Relaxed surfaces of Mo3Si5Ga (Fdd2)

Miller indices refer to the conventional cell with roughly a = 4.6 Å, b = 26.1 Å, c = 8.1 Å. A slab's termination, or an adsorbate's site, needn't be the most stable one. Unless it was free, the lattice is the bulk crystal's, which may come from another functional.

A (010) slab (2 Ga, 6 Mo and 10 Si atoms), relaxed in r2SCAN with the first 9 atoms held:
18
Lattice="4.6329 0 0 -2.3164 4.1102 0 0 0 25.3703" pbc="T T F"
Si 3.404 0.661 5.99
Si -1.104 3.469 5.973
Mo 1.144 2.062 6.208
Mo 2.288 0.022 8.21
Si -0.042 1.293 8.204
Si 2.353 2.828 8.174
Si 1.158 0.701 10.37
Mo 3.475 2.036 10.37
Ga 1.158 3.381 10.37
Si 2.342 1.295 12.509
Si -0.017 2.816 12.535
Mo 0.027 0.017 12.568
Mo 1.181 2.072 14.592
Si 3.514 0.8 14.708
Si -1.167 3.347 14.717
Mo 2.334 0.001 16.682
Si 2.261 2.713 16.862
Ga 0.026 1.382 17.02

A (010) slab with H added as an adsorbate (6 Ga, 1 H, 18 Mo and 30 Si atoms), relaxed in r2SCAN with the first 27 atoms held:
55
Lattice="-6.9493 4.1102 0 -6.9493 -4.1102 0 0 0 25.3703" pbc="T T F"
Si -12.686 -0.641 5.973
Si -8.053 -0.641 5.973
Si -3.421 -0.641 5.973
Si -10.495 0.661 5.99
Si -5.862 0.661 5.99
Si -1.229 0.661 5.99
Mo -5.806 -2.048 6.208
Mo -8.122 2.062 6.208
Mo -3.489 2.062 6.208
Si -6.991 -2.817 8.204
Si -9.23 -1.282 8.174
Si -4.597 -1.282 8.174
Mo -11.61 0.022 8.21
Mo -6.977 0.022 8.21
Mo -2.345 0.022 8.21
Si -9.307 1.293 8.204
Si -4.675 1.293 8.204
Si -6.913 2.828 8.174
Si -5.791 -3.409 10.37
Mo -8.108 -2.074 10.37
Ga -10.424 -0.729 10.37
Ga -5.791 -0.729 10.37
Si -8.108 0.701 10.37
Si -3.475 0.701 10.37
Mo -10.424 2.036 10.37
Mo -5.791 2.036 10.37
Ga -8.108 3.381 10.37
Si -11.597 -1.3 12.53
Si -6.972 -1.287 12.536
Si -2.33 -1.3 12.537
Si -11.555 1.288 12.508
Si -6.921 1.293 12.514
Si -2.287 1.291 12.508
Mo -13.87 0.009 12.57
Mo -9.238 0.014 12.569
Mo -4.601 0.019 12.564
Mo -10.409 -2.052 14.582
Mo -5.77 -2.034 14.576
Mo -8.084 2.064 14.604
Si -8.068 -3.312 14.71
Si -8.103 -0.759 14.729
Si -3.486 -0.768 14.713
Si -10.39 0.792 14.704
Si -5.775 0.765 14.72
Si -5.778 3.338 14.704
Mo -11.554 -0.005 16.69
Mo -2.298 -0.021 16.689
Si -4.699 -1.386 16.846
Mo -6.969 -0.004 16.758
Si -6.987 2.823 16.828
Si -9.358 -1.431 16.86
Ga -6.925 -2.71 17.031
Ga -9.237 1.397 17.049
Ga -4.622 1.372 17.022
H -7.641 0.604 18.284

A (010) slab with H added as an adsorbate (6 Ga, 1 H, 18 Mo and 30 Si atoms), relaxed in r2SCAN with the first 27 atoms held:
55
Lattice="-6.9493 4.1102 0 -6.9493 -4.1102 0 0 0 25.3703" pbc="T T F"
Ga -6.92 -2.726 5.85
Ga -9.237 1.384 5.85
Ga -4.604 1.384 5.85
Si -9.316 -1.393 6.007
Si -4.683 -1.393 6.007
Si -6.999 2.717 6.007
Mo -11.561 0.003 6.186
Mo -6.928 0.003 6.186
Mo -2.295 0.003 6.186
Si -8.068 -3.309 8.165
Si -8.111 -0.761 8.152
Si -3.479 -0.761 8.152
Si -10.384 0.801 8.165
Si -5.752 0.801 8.165
Si -5.795 3.349 8.152
Mo -10.396 -2.036 8.272
Mo -5.764 -2.036 8.272
Mo -8.08 2.074 8.272
Si -11.589 -1.308 10.334
Si -6.956 -1.308 10.334
Si -2.324 -1.308 10.334
Mo -13.866 0.018 10.298
Mo -9.233 0.018 10.298
Mo -4.6 0.018 10.298
Si -11.569 1.313 10.37
Si -6.936 1.313 10.37
Si -2.303 1.313 10.37
Si -5.801 -3.379 12.508
Mo -8.11 -2.076 12.483
Ga -10.417 -0.731 12.505
Ga -5.778 -0.735 12.5
Si -8.109 0.723 12.511
Si -3.479 0.727 12.509
Mo -10.417 2.039 12.486
Mo -5.788 2.037 12.492
Ga -8.098 3.376 12.502
Mo -2.343 0.027 14.648
Si -6.981 -2.786 14.676
Si -9.224 -1.282 14.699
Si -4.607 -1.297 14.708
Mo -6.971 0.008 14.652
Mo -11.616 0.05 14.65
Si -9.308 1.301 14.672
Si -4.677 1.289 14.671
Si -6.909 2.844 14.697
Mo -10.442 -2.038 16.662
Mo -5.8 -2.04 16.748
Mo -8.112 2.065 16.662
Si -12.673 -0.644 16.889
Si -8.047 -0.606 16.902
Si -3.412 -0.628 16.898
Si -10.496 0.641 16.883
Si -5.874 0.676 16.875
Si -1.231 0.666 16.88
H -5.777 -2.031 18.479

A (010) slab (6 Ga, 18 Mo and 30 Si atoms), relaxed in r2SCAN with the first 27 atoms held:
54
Lattice="-6.9493 4.1102 0 -6.9493 -4.1102 0 0 0 25.3703" pbc="T T F"
Si -12.686 -0.641 5.973
Si -8.053 -0.641 5.973
Si -3.421 -0.641 5.973
Si -10.495 0.661 5.99
Si -5.862 0.661 5.99
Si -1.229 0.661 5.99
Mo -5.806 -2.048 6.208
Mo -8.122 2.062 6.208
Mo -3.489 2.062 6.208
Si -6.991 -2.817 8.204
Si -9.23 -1.282 8.174
Si -4.597 -1.282 8.174
Mo -11.61 0.022 8.21
Mo -6.977 0.022 8.21
Mo -2.345 0.022 8.21
Si -9.307 1.293 8.204
Si -4.675 1.293 8.204
Si -6.913 2.828 8.174
Si -5.791 -3.409 10.37
Mo -8.108 -2.074 10.37
Ga -10.424 -0.729 10.37
Ga -5.791 -0.729 10.37
Si -8.108 0.701 10.37
Si -3.475 0.701 10.37
Mo -10.424 2.036 10.37
Mo -5.791 2.036 10.37
Ga -8.108 3.381 10.37
Si -11.6 -1.294 12.535
Si -6.967 -1.294 12.535
Si -2.334 -1.294 12.535
Si -11.558 1.294 12.509
Si -6.924 1.294 12.509
Si -2.292 1.294 12.51
Mo -6.922 -4.093 12.568
Mo -9.238 0.017 12.568
Mo -4.605 0.017 12.568
Mo -10.402 -2.037 14.593
Mo -5.769 -2.038 14.593
Mo -8.084 2.071 14.592
Si -8.069 -3.311 14.709
Si -8.116 -0.763 14.717
Si -3.483 -0.763 14.718
Si -10.386 0.8 14.708
Si -5.753 0.799 14.709
Si -5.8 3.347 14.718
Mo -11.566 0.002 16.685
Mo -6.933 0.001 16.685
Mo -2.299 0.001 16.686
Si -9.326 -1.402 16.861
Si -4.692 -1.403 16.862
Si -7.009 2.707 16.862
Ga -6.922 -2.723 17.021
Ga -9.236 1.384 17.019
Ga -4.606 1.383 17.02
